Relaxed crystal structures

Ti3O3N2 (C2/m), relaxed in HSE06:
{"group": "C2/m", "cell": {"a": 9.636, "b": 3.799, "c": 9.846, "beta": 89.24}, "sites": [["Ti", "4i", 0.1982, 0, 0.2592], ["Ti", "4i", 0.145, 0, 0.5617], ["Ti", "4i", 0.1377, 0, 0.9277], ["N", "4i", 0.7638, 0, 0.2448], ["N", "4i", 0.3067, 0, 0.4249], ["O", "4i", 0.3113, 0, 0.0657], ["O", "4i", 0.0444, 0, 0.1174], ["O", "4i", 0.0469, 0, 0.3823]]}

Ti3O3N2 (Cmc21), relaxed in HSE06:
{"group": "Cmc2_1", "cell": {"a": 3.794, "b": 9.642, "c": 9.822}, "sites": [["Ti", "4a", 0, 0.1975, 0.241], ["Ti", "4a", 0, 0.1406, 0.5651], ["Ti", "4a", 0, 0.1414, 0.9305], ["N", "4a", 0, 0.7642, 0.2517], ["N", "4a", 0, 0.3016, 0.067], ["O", "4a", 0, 0.3165, 0.4251], ["O", "4a", 0, 0.0429, 0.1193], ["O", "4a", 0, 0.0489, 0.3837]]}

Ti3O3N2 (C2/c), relaxed in HSE06:
{"group": "C2/c", "cell": {"a": 10.059, "b": 5.097, "c": 7.112, "beta": 111.93}, "sites": [["Ti", "4a", 0, 0, 0], ["Ti", "8f", 0.1241, 0.4876, 0.2016], ["N", "8f", 0.0778, 0.337, 0.4467], ["O", "4e", 0, 0.8135, 0.25], ["O", "8f", 0.1898, 0.8431, 0.654]]}

Ti3O3N2 (Cmcm), relaxed in HSE06:
{"group": "Cmcm", "cell": {"a": 3.655, "b": 9.984, "c": 10.044}, "sites": [["Ti", "4c", 0, 0.1818, 0.25], ["Ti", "8f", 0, 0.1282, 0.5565], ["O", "4c", 0, 0.7531, 0.25], ["N", "8f", 0, 0.048, 0.1154], ["O", "8f", 0, 0.3106, 0.0749]]}

Ti3N2S3 (Cmcm), relaxed in HSE06:
{"group": "Cmcm", "cell": {"a": 3.657, "b": 17.498, "c": 11.337}, "sites": [["Ti", "4c", 0, 0.0822, 0.25], ["Ti", "8f", 0, 0.0735, 0.5447], ["S", "4c", 0, 0.6604, 0.25], ["N", "8f", 0, 0.0261, 0.1071], ["S", "8f", 0, 0.3549, 0.0893]]}

Ti3O3N2 (C2/m), relaxed in HSE06:
{"group": "C2/m", "cell": {"a": 9.954, "b": 3.829, "c": 9.212, "beta": 92.23}, "sites": [["Ti", "4i", 0.1334, 0, 0.0507], ["Ti", "4i", 0.7821, 0, 0.2634], ["Ti", "4i", 0.0718, 0, 0.3553], ["O", "4i", 0.6864, 0, 0.0581], ["N", "4i", 0.2321, 0, 0.2439], ["O", "4i", 0.606, 0, 0.3587], ["N", "4i", 0.9642, 0, 0.1482], ["O", "4i", 0.889, 0, 0.4296]]}

Ti3O3N2 (Amm2), relaxed in HSE06:
{"group": "Amm2", "cell": {"a": 9.822, "b": 3.798, "c": 9.641}, "sites": [["Ti", "2a", 0, 0, 0.2], ["Ti", "2b", 0.5, 0, 0.8131], ["Ti", "4c", 0.3138, 0, 0.1463], ["Ti", "4c", 0.1796, 0, 0.8596], ["N", "2a", 0, 0, 0.7649], ["N", "2b", 0.5, 0, 0.24], ["N", "4c", 0.183, 0, 0.3023], ["O", "4c", 0.3245, 0, 0.684], ["O", "4c", 0.132, 0, 0.0439], ["O", "4c", 0.3672, 0, 0.9513]]}

Ti3O3N2 (Immm), relaxed in HSE06:
{"group": "Immm", "cell": {"a": 3.765, "b": 3.082, "c": 16.578}, "sites": [["Ti", "2a", 0, 0, 0], ["Ti", "4i", 0, 0, 0.6236], ["O", "2b", 0, 0.5, 0.5], ["O", "4j", 0.5, 0, 0.1799], ["N", "4j", 0.5, 0, 0.5822]]}
